Relaxed surfaces of Pb3O4 (P42/mbc)

Miller indices refer to the conventional cell with roughly a = 8.8 Å, c = 6.6 Å. A slab's termination, or an adsorbate's site, needn't be the most stable one. Unless it was free, the lattice is the bulk crystal's, which may come from another functional.

A (110) slab with OH added as an adsorbate (1 H, 33 O and 24 Pb atoms, net moment 1 μB), relaxed in r2SCAN with the first 28 atoms held:
58
Lattice="6.629 0 0 0 12.5925 0 0 0 26.7751" pbc="T T F"
Pb 3.315 8.049 6.507
Pb 0 10.839 6.507
O 1.657 9.444 6.981
O 4.972 9.444 6.981
O 3.315 2.695 7.474
O 0 3.602 7.474
Pb 3.315 0.237 7.704
Pb 0 6.059 7.704
Pb 1.657 3.148 8.763
Pb 4.972 3.148 8.763
O 3.315 7.973 8.766
O 0 10.916 8.766
O 1.644 0.983 8.944
O 4.985 0.983 8.944
O 1.671 5.313 8.944
O 4.959 5.313 8.944
Pb 1.657 9.444 9.184
Pb 4.972 9.444 9.184
O 0 8.051 9.342
O 3.315 10.838 9.342
Pb 0 0.324 10.244
Pb 3.315 5.972 10.244
O 0 2.845 10.289
O 3.315 3.451 10.289
O 1.657 9.444 11.317
O 4.972 9.444 11.317
Pb 0 8.258 12.237
Pb 3.315 10.631 12.237
Pb 6.613 4.339 12.026
Pb 3.293 1.985 12.08
O 1.633 3.185 13.006
O 4.938 3.206 12.984
Pb 3.29 6.535 14.019
O 3.275 9.13 13.97
O 0.07 9.747 13.982
Pb 0.057 12.272 14.012
O 3.289 1.722 14.89
O 6.6 4.563 14.996
O 5.107 7.283 15.005
Pb 1.639 3.129 15.141
Pb 4.928 3.139 15.121
O 4.929 11.591 15.151
O 6.563 1.653 15.44
Pb 4.975 9.436 15.411
O 1.842 7.285 15.479
O 1.574 11.621 15.479
O 3.301 4.602 15.577
Pb 1.669 9.451 15.562
Pb 6.595 6.487 16.38
Pb 3.374 12.383 16.526
O 6.575 8.925 16.759
O 3.379 9.875 16.779
O 1.605 2.981 17.269
O 4.965 3.076 17.3
Pb 6.591 1.619 17.722
Pb 3.351 4.47 17.922
O 5.081 6.2 18.053
H 4.79 7.1 18.259

A (110) slab (32 O and 24 Pb atoms), relaxed in HSE06+D4 with the first 28 atoms held:
56
Lattice="6.629 0 0 0 12.5925 0 0 0 26.7751" pbc="T T F"
Pb 3.315 8.049 6.507
Pb 0 10.839 6.507
O 1.657 9.444 6.981
O 4.972 9.444 6.981
O 3.315 2.695 7.474
O 0 3.602 7.474
Pb 3.315 0.237 7.704
Pb 0 6.059 7.704
Pb 1.657 3.148 8.763
Pb 4.972 3.148 8.763
O 3.315 7.973 8.766
O 0 10.916 8.766
O 1.644 0.983 8.944
O 4.985 0.983 8.944
O 1.671 5.313 8.944
O 4.959 5.313 8.944
Pb 1.657 9.444 9.184
Pb 4.972 9.444 9.184
O 0 8.051 9.342
O 3.315 10.838 9.342
Pb 0 0.324 10.244
Pb 3.315 5.972 10.244
O 0 2.845 10.289
O 3.315 3.451 10.289
O 1.657 9.444 11.317
O 4.972 9.444 11.317
Pb 0 8.258 12.237
Pb 3.315 10.631 12.237
Pb 3.315 1.979 12.051
Pb 0 4.317 12.051
O 1.657 3.148 12.996
O 4.972 3.148 12.996
O 3.315 9.161 14.01
O 0 9.728 14.01
Pb 3.315 6.624 14.058
Pb 0 12.265 14.058
O 3.315 1.783 14.977
O 0 4.513 14.977
Pb 1.657 3.148 15.118
Pb 4.972 3.148 15.118
O 1.669 7.298 15.333
O 4.96 7.298 15.333
O 1.646 11.591 15.333
O 4.983 11.591 15.333
O 0 1.691 15.526
O 3.315 4.605 15.526
Pb 1.657 9.444 15.52
Pb 4.972 9.444 15.52
Pb 0 6.548 16.557
Pb 3.315 12.341 16.557
O 0 9.014 16.786
O 3.315 9.875 16.786
O 1.657 3.148 17.3
O 4.972 3.148 17.3
Pb 0 1.767 17.782
Pb 3.315 4.529 17.782

A (110) slab with OH added as an adsorbate (1 H, 33 O and 24 Pb atoms, net moment 1 μB), relaxed in HSE06+D4 with the first 28 atoms held:
58
Lattice="6.629 0 0 0 12.5925 0 0 0 26.7751" pbc="T T F"
Pb 3.315 8.049 6.507
Pb 0 10.839 6.507
O 1.657 9.444 6.981
O 4.972 9.444 6.981
O 3.315 2.695 7.474
O 0 3.602 7.474
Pb 3.315 0.237 7.704
Pb 0 6.059 7.704
Pb 1.657 3.148 8.763
Pb 4.972 3.148 8.763
O 3.315 7.973 8.766
O 0 10.916 8.766
O 1.644 0.983 8.944
O 4.985 0.983 8.944
O 1.671 5.313 8.944
O 4.959 5.313 8.944
Pb 1.657 9.444 9.184
Pb 4.972 9.444 9.184
O 0 8.051 9.342
O 3.315 10.838 9.342
Pb 0 0.324 10.244
Pb 3.315 5.972 10.244
O 0 2.845 10.289
O 3.315 3.451 10.289
O 1.657 9.444 11.317
O 4.972 9.444 11.317
Pb 0 8.258 12.237
Pb 3.315 10.631 12.237
Pb 6.606 4.316 12.05
Pb 3.286 2.022 12.076
O 1.649 3.204 13.031
O 4.955 3.157 13.021
Pb 3.346 6.64 13.901
O 3.335 9.174 14.006
O 6.618 9.63 14.067
Pb 6.619 12.418 14.159
O 6.59 4.647 14.955
O 3.283 1.822 15.119
Pb 1.621 3.198 15.169
Pb 4.964 3.169 15.157
O 1.74 7.267 15.246
O 3.304 4.685 15.272
O 6.618 1.825 15.435
O 4.843 7.25 15.385
O 1.656 11.593 15.354
O 4.979 11.598 15.394
Pb 1.672 9.441 15.515
Pb 4.964 9.441 15.551
Pb 0.01 6.515 16.297
Pb 3.301 12.435 16.597
O 0.017 8.871 16.771
O 3.305 9.77 16.813
O 4.899 3.594 17.266
O 1.647 3.681 17.267
Pb 3.329 5.174 17.451
Pb 6.588 3.408 18.62
O 6.311 5.676 18.583
H 0.074 6.277 19.223
